Relaxed structures: Fm-3m LiCl(100) on Pm-3m BaZrO3(100)

5 cells of LiCl(100) on 4 of BaZrO3(100), with [031] along [010]; the film is strained by +4.4% and +4.4% in the plane and −2.6% along its normal. The learned potential PET-MAD placed the film on the substrate, for up to three pairs of terminations. DFT then relaxed up to 6 Å on each side of the interface, with the rest of the substrate held and the rest of the film rigid, and the same atoms of each slab alone.

The interface (20 Ba, 40 Cl, 40 Li, 60 O and 20 Zr atoms), relaxed in r2SCAN+rVV10:
180
Lattice="8.3894 0 0 0 8.3894 0 0 0 53.76" pbc="T T F"
O 0.002 2.095 7.354
Zr 2.095 2.093 7.382
O 4.197 2.095 7.354
Zr 6.29 2.093 7.382
O 2.101 4.192 7.356
O 6.295 4.192 7.356
O 0.002 6.289 7.354
Zr 2.095 6.288 7.382
O 4.197 6.289 7.354
Zr 6.29 6.288 7.382
O 2.101 8.387 7.356
O 6.295 8.387 7.356
Ba 4.193 4.192 9.289
Ba 8.387 4.192 9.289
Ba 4.193 8.387 9.289
Ba 8.387 8.387 9.289
O 2.1 2.096 9.365
O 6.294 2.096 9.365
O 2.1 6.29 9.365
O 6.294 6.29 9.365
O 0.001 2.095 11.476
Zr 2.095 2.096 11.485
O 4.196 2.095 11.476
Zr 6.29 2.096 11.485
O 2.1 4.194 11.477
O 6.295 4.194 11.477
O 0.001 6.289 11.476
Zr 2.095 6.291 11.485
O 4.196 6.289 11.476
Zr 6.29 6.291 11.485
O 2.1 8.388 11.477
O 6.295 8.388 11.477
Ba 0 0 13.56
Ba 4.195 0 13.56
O 2.097 2.097 13.56
O 6.292 2.097 13.56
Ba 0 4.195 13.56
Ba 4.195 4.195 13.56
O 2.097 6.292 13.56
O 6.292 6.292 13.56
O 2.097 0 15.657
O 6.292 0 15.657
O 0 2.097 15.657
Zr 2.097 2.097 15.657
O 4.195 2.097 15.657
Zr 6.292 2.097 15.657
O 2.097 4.195 15.657
O 6.292 4.195 15.657
O 0 6.292 15.657
Zr 2.097 6.292 15.657
O 4.195 6.292 15.657
Zr 6.292 6.292 15.657
Ba 0 0 17.755
Ba 4.195 0 17.755
O 2.097 2.097 17.755
O 6.292 2.097 17.755
Ba 0 4.195 17.755
Ba 4.195 4.195 17.755
O 2.097 6.292 17.755
O 6.292 6.292 17.755
O 2.097 0 19.852
O 6.292 0 19.852
O 0 2.097 19.852
Zr 2.097 2.097 19.852
O 4.195 2.097 19.852
Zr 6.292 2.097 19.852
O 2.097 4.195 19.852
O 6.292 4.195 19.852
O 0 6.292 19.852
Zr 2.097 6.292 19.852
O 4.195 6.292 19.852
Zr 6.292 6.292 19.852
Ba -0.001 0.001 21.919
Ba 4.195 0.001 21.923
O 2.071 2.052 21.947
O 6.337 2.07 21.947
Ba 0 4.195 21.92
Ba 4.194 4.195 21.911
O 2.049 6.319 21.947
O 6.323 6.338 21.948
O 4.184 6.313 23.945
O 4.205 2.078 23.952
O 2.06 4.185 23.952
O 6.329 4.206 23.953
O 6.309 0.01 24.14
O 0.009 2.063 24.137
Zr 2.102 2.089 24.071
Zr 6.3 2.103 24.071
Zr 2.088 6.288 24.072
Zr 6.287 6.301 24.072
O 8.38 6.327 24.149
O 2.081 8.38 24.14
Ba 4.195 4.195 25.828
Ba 0.001 4.19 26.019
Ba 4.192 8.387 26.022
Ba 8.387 0.008 26.087
O 2.261 2.181 26.131
O 6.215 2.266 26.132
O 2.191 6.123 26.132
O 6.114 6.21 26.133
Li 2.334 2.177 28
Li 6.213 2.329 28
Li 2.16 6.069 27.993
Li 6.072 6.232 27.993
Cl 5.982 0.133 28.693
Cl 0.135 2.407 28.693
Cl 8.257 5.979 28.685
Cl 2.408 8.255 28.69
Cl 4.184 4.127 28.803
Li 0.005 0.004 29.393
Cl 3.357 1.673 31.507
Cl 6.696 3.344 31.5
Li 4.197 4.168 31.494
Cl 1.692 5.012 31.498
Cl 5.025 6.677 31.492
Li 5.708 0.754 31.562
Li 0.774 2.671 31.564
Li 7.619 5.693 31.566
Li 2.686 7.6 31.567
Cl 8.38 8.369 31.594
Cl 5.867 0.82 33.99
Li 3.35 1.659 33.99
Cl 0.834 2.498 33.99
Li 6.706 3.337 33.99
Cl 4.189 4.176 33.99
Li 1.673 5.015 33.99
Cl 7.545 5.854 33.99
Li 5.028 6.693 33.99
Cl 2.511 7.532 33.99
Li 8.384 8.371 33.99
Li 5.867 0.82 36.466
Cl 3.35 1.659 36.466
Li 0.834 2.498 36.466
Cl 6.706 3.337 36.466
Li 4.189 4.176 36.466
Cl 1.673 5.015 36.466
Li 7.545 5.854 36.466
Cl 5.028 6.693 36.466
Li 2.511 7.532 36.466
Cl 8.384 8.371 36.466
Cl 5.867 0.82 38.942
Li 3.35 1.659 38.942
Cl 0.834 2.498 38.942
Li 6.706 3.337 38.942
Cl 4.189 4.176 38.942
Li 1.673 5.015 38.942
Cl 7.545 5.854 38.942
Li 5.028 6.693 38.942
Cl 2.511 7.532 38.942
Li 8.384 8.371 38.942
Li 5.867 0.82 41.418
Cl 3.35 1.659 41.418
Li 0.834 2.498 41.418
Cl 6.706 3.337 41.418
Li 4.189 4.176 41.418
Cl 1.673 5.015 41.418
Li 7.545 5.854 41.418
Cl 5.028 6.693 41.418
Li 2.511 7.532 41.418
Cl 8.384 8.371 41.418
Cl 5.864 0.817 43.867
Li 3.366 1.668 43.928
Cl 0.831 2.495 43.867
Li 6.722 3.346 43.928
Cl 4.186 4.173 43.867
Li 1.688 5.024 43.928
Cl 7.542 5.851 43.867
Li 5.044 6.702 43.928
Cl 2.508 7.529 43.867
Li 0.011 8.38 43.928
Li 5.872 0.824 46.243
Li 0.839 2.502 46.243
Li 4.194 4.18 46.243
Li 7.55 5.858 46.243
Li 2.517 7.536 46.243
Cl 3.351 1.657 46.416
Cl 6.707 3.334 46.416
Cl 1.673 5.012 46.416
Cl 5.029 6.69 46.416
Cl 8.385 8.368 46.416

The strained slab of Fm-3m LiCl(100) alone (40 Cl and 40 Li atoms), relaxed in r2SCAN+rVV10:
80
Lattice="8.3894 0 0 0 8.3894 0 0 0 30.72" pbc="T T F"
Cl 5.858 0.819 6.649
Cl 0.824 2.497 6.649
Cl 4.18 4.175 6.649
Cl 7.536 5.853 6.649
Cl 2.502 7.531 6.649
Li 3.343 1.66 6.822
Li 6.699 3.338 6.822
Li 1.665 5.016 6.822
Li 5.021 6.694 6.822
Li 8.377 8.372 6.822
Li 5.86 0.822 9.137
Li 0.826 2.499 9.137
Li 4.182 4.177 9.137
Li 7.538 5.855 9.137
Li 2.504 7.533 9.137
Cl 3.342 1.66 9.197
Cl 6.698 3.338 9.197
Cl 1.664 5.016 9.197
Cl 5.02 6.693 9.197
Cl 8.375 8.371 9.197
Cl 5.859 0.823 11.646
Li 3.342 1.661 11.646
Cl 0.825 2.5 11.646
Li 6.698 3.339 11.646
Cl 4.181 4.178 11.646
Li 1.664 5.017 11.646
Cl 7.537 5.856 11.646
Li 5.02 6.695 11.646
Cl 2.503 7.534 11.646
Li 8.376 8.373 11.646
Li 5.859 0.823 14.122
Cl 3.342 1.661 14.122
Li 0.825 2.5 14.122
Cl 6.698 3.339 14.122
Li 4.181 4.178 14.122
Cl 1.664 5.017 14.122
Li 7.537 5.856 14.122
Cl 5.02 6.695 14.122
Li 2.503 7.534 14.122
Cl 8.376 8.373 14.122
Cl 5.859 0.823 16.598
Li 3.342 1.661 16.598
Cl 0.825 2.5 16.598
Li 6.698 3.339 16.598
Cl 4.181 4.178 16.598
Li 1.664 5.017 16.598
Cl 7.537 5.856 16.598
Li 5.02 6.695 16.598
Cl 2.503 7.534 16.598
Li 8.376 8.373 16.598
Li 5.859 0.823 19.073
Cl 3.342 1.661 19.073
Li 0.825 2.5 19.073
Cl 6.698 3.339 19.073
Li 4.181 4.178 19.073
Cl 1.664 5.017 19.073
Li 7.537 5.856 19.073
Cl 5.02 6.695 19.073
Li 2.503 7.534 19.073
Cl 8.376 8.373 19.073
Cl 5.856 0.819 21.523
Cl 0.822 2.497 21.523
Cl 4.178 4.175 21.523
Cl 7.534 5.853 21.523
Cl 2.5 7.531 21.523
Li 3.358 1.67 21.584
Li 6.714 3.348 21.584
Li 1.68 5.026 21.584
Li 5.036 6.704 21.584
Li 0.002 8.382 21.584
Li 5.864 0.826 23.898
Li 0.83 2.504 23.898
Li 4.186 4.182 23.898
Li 7.542 5.86 23.898
Li 2.508 7.538 23.898
Cl 3.343 1.659 24.072
Cl 6.699 3.337 24.072
Cl 1.665 5.014 24.072
Cl 5.021 6.692 24.072
Cl 8.377 8.37 24.072

The interface (20 Ba, 40 Cl, 40 Li, 60 O and 20 Zr atoms), relaxed in r2SCAN+rVV10:
180
Lattice="8.3894 0 0 0 8.3894 0 0 0 53.76" pbc="T T F"
O 2.089 2.092 7.314
O 6.283 2.092 7.314
O 2.089 6.287 7.314
O 6.283 6.287 7.314
Ba 0.007 0.002 7.464
Ba 4.201 0.002 7.464
Ba 0.007 4.197 7.464
Ba 4.201 4.197 7.464
Zr 2.098 2.097 9.355
O 4.193 2.091 9.381
Zr 6.293 2.097 9.355
O 8.388 2.091 9.381
O 2.095 4.192 9.381
O 6.29 4.192 9.381
Zr 2.098 6.291 9.355
O 4.193 6.285 9.381
Zr 6.293 6.291 9.355
O 8.388 6.285 9.381
O 2.095 8.387 9.381
O 6.29 8.387 9.381
Ba 0 -0.001 11.529
Ba 4.195 -0.001 11.529
O 2.097 2.096 11.506
O 6.292 2.096 11.506
Ba 0 4.194 11.529
Ba 4.195 4.194 11.529
O 2.097 6.29 11.506
O 6.292 6.29 11.506
O 2.097 0 13.595
O 6.292 0 13.595
O 0 2.097 13.595
Zr 2.097 2.097 13.595
O 4.195 2.097 13.595
Zr 6.292 2.097 13.595
O 2.097 4.195 13.595
O 6.292 4.195 13.595
O 0 6.292 13.595
Zr 2.097 6.292 13.595
O 4.195 6.292 13.595
Zr 6.292 6.292 13.595
Ba 0 0 15.693
Ba 4.195 0 15.693
O 2.097 2.097 15.693
O 6.292 2.097 15.693
Ba 0 4.195 15.693
Ba 4.195 4.195 15.693
O 2.097 6.292 15.693
O 6.292 6.292 15.693
O 2.097 0 17.79
O 6.292 0 17.79
O 0 2.097 17.79
Zr 2.097 2.097 17.79
O 4.195 2.097 17.79
Zr 6.292 2.097 17.79
O 2.097 4.195 17.79
O 6.292 4.195 17.79
O 0 6.292 17.79
Zr 2.097 6.292 17.79
O 4.195 6.292 17.79
Zr 6.292 6.292 17.79
Ba 0 0 19.887
Ba 4.195 0 19.887
O 2.097 2.097 19.887
O 6.292 2.097 19.887
Ba 0 4.195 19.887
Ba 4.195 4.195 19.887
O 2.097 6.292 19.887
O 6.292 6.292 19.887
O 4.191 2.099 21.918
O 2.075 4.199 21.918
O 6.314 4.191 21.918
O 4.199 6.292 21.917
O 2.104 0.004 22.022
Zr 2.107 2.112 21.971
Zr 6.278 2.107 21.971
O 8.386 2.084 22.022
O 0.004 6.306 22.022
Zr 2.112 6.283 21.971
Zr 6.283 6.278 21.971
O 6.286 8.386 22.022
Ba 0 0.001 24.059
Ba 4.195 0.001 24.123
O 6.134 2.212 24.084
O 2.211 2.256 24.084
Ba 0 4.195 24.12
O 6.178 6.135 24.084
O 2.256 6.179 24.083
Ba 4.195 4.195 24.204
O 2.075 0.025 25.871
O 8.366 2.078 25.871
O 0.024 6.313 25.87
O 6.315 8.366 25.871
Zr 6.311 2.04 26.088
Zr 2.039 2.08 26.087
Zr 6.351 6.311 26.088
Zr 2.079 6.351 26.087
O 4.163 2.049 26.352
O 2.05 4.227 26.352
O 6.34 4.164 26.353
O 4.227 6.343 26.352
Li 4.106 2.005 28.305
Li 6.387 4.108 28.306
Li 2.004 4.284 28.305
Li 4.283 6.389 28.305
Cl 6.449 1.629 28.72
Cl 1.628 1.942 28.719
Cl 6.763 6.451 28.72
Cl 1.94 6.763 28.719
Li 0.001 0.002 29.022
Cl 4.196 4.197 29.17
Cl 0.001 0.004 31.45
Cl 3.421 1.621 31.59
Cl 6.775 3.424 31.59
Li 4.18 4.216 31.598
Cl 1.621 4.973 31.591
Cl 4.97 6.775 31.591
Li 5.817 0.926 31.654
Li 0.9 2.587 31.656
Li 7.479 5.821 31.654
Li 2.583 7.505 31.656
Li 0.001 0.005 34.06
Cl 5.874 0.844 34.06
Li 3.357 1.683 34.06
Cl 0.84 2.522 34.06
Li 6.713 3.361 34.06
Cl 4.196 4.2 34.06
Li 1.679 5.039 34.06
Cl 7.552 5.878 34.06
Li 5.035 6.717 34.06
Cl 2.518 7.556 34.06
Cl 0.001 0.005 36.536
Li 5.874 0.844 36.536
Cl 3.357 1.683 36.536
Li 0.84 2.522 36.536
Cl 6.713 3.361 36.536
Li 4.196 4.2 36.536
Cl 1.679 5.039 36.536
Li 7.552 5.878 36.536
Cl 5.035 6.717 36.536
Li 2.518 7.556 36.536
Li 0.001 0.005 39.011
Cl 5.874 0.844 39.011
Li 3.357 1.683 39.011
Cl 0.84 2.522 39.011
Li 6.713 3.361 39.011
Cl 4.196 4.2 39.011
Li 1.679 5.039 39.011
Cl 7.552 5.878 39.011
Li 5.035 6.717 39.011
Cl 2.518 7.556 39.011
Cl 0.001 0.005 41.487
Li 5.874 0.844 41.487
Cl 3.357 1.683 41.487
Li 0.84 2.522 41.487
Cl 6.713 3.361 41.487
Li 4.196 4.2 41.487
Cl 1.679 5.039 41.487
Li 7.552 5.878 41.487
Cl 5.035 6.717 41.487
Li 2.518 7.556 41.487
Cl 5.871 0.841 43.937
Cl 0.837 2.519 43.937
Cl 4.193 4.197 43.937
Cl 7.548 5.875 43.937
Cl 2.515 7.552 43.937
Li 0.017 0.014 43.997
Li 3.373 1.692 43.997
Li 6.729 3.37 43.997
Li 1.695 5.048 43.997
Li 5.051 6.726 43.997
Li 5.879 0.848 46.312
Li 0.845 2.526 46.312
Li 4.201 4.203 46.312
Li 7.557 5.881 46.312
Li 2.523 7.559 46.312
Cl 0.002 0.002 46.485
Cl 3.358 1.68 46.485
Cl 6.713 3.358 46.485
Cl 1.68 5.036 46.485
Cl 5.035 6.714 46.485
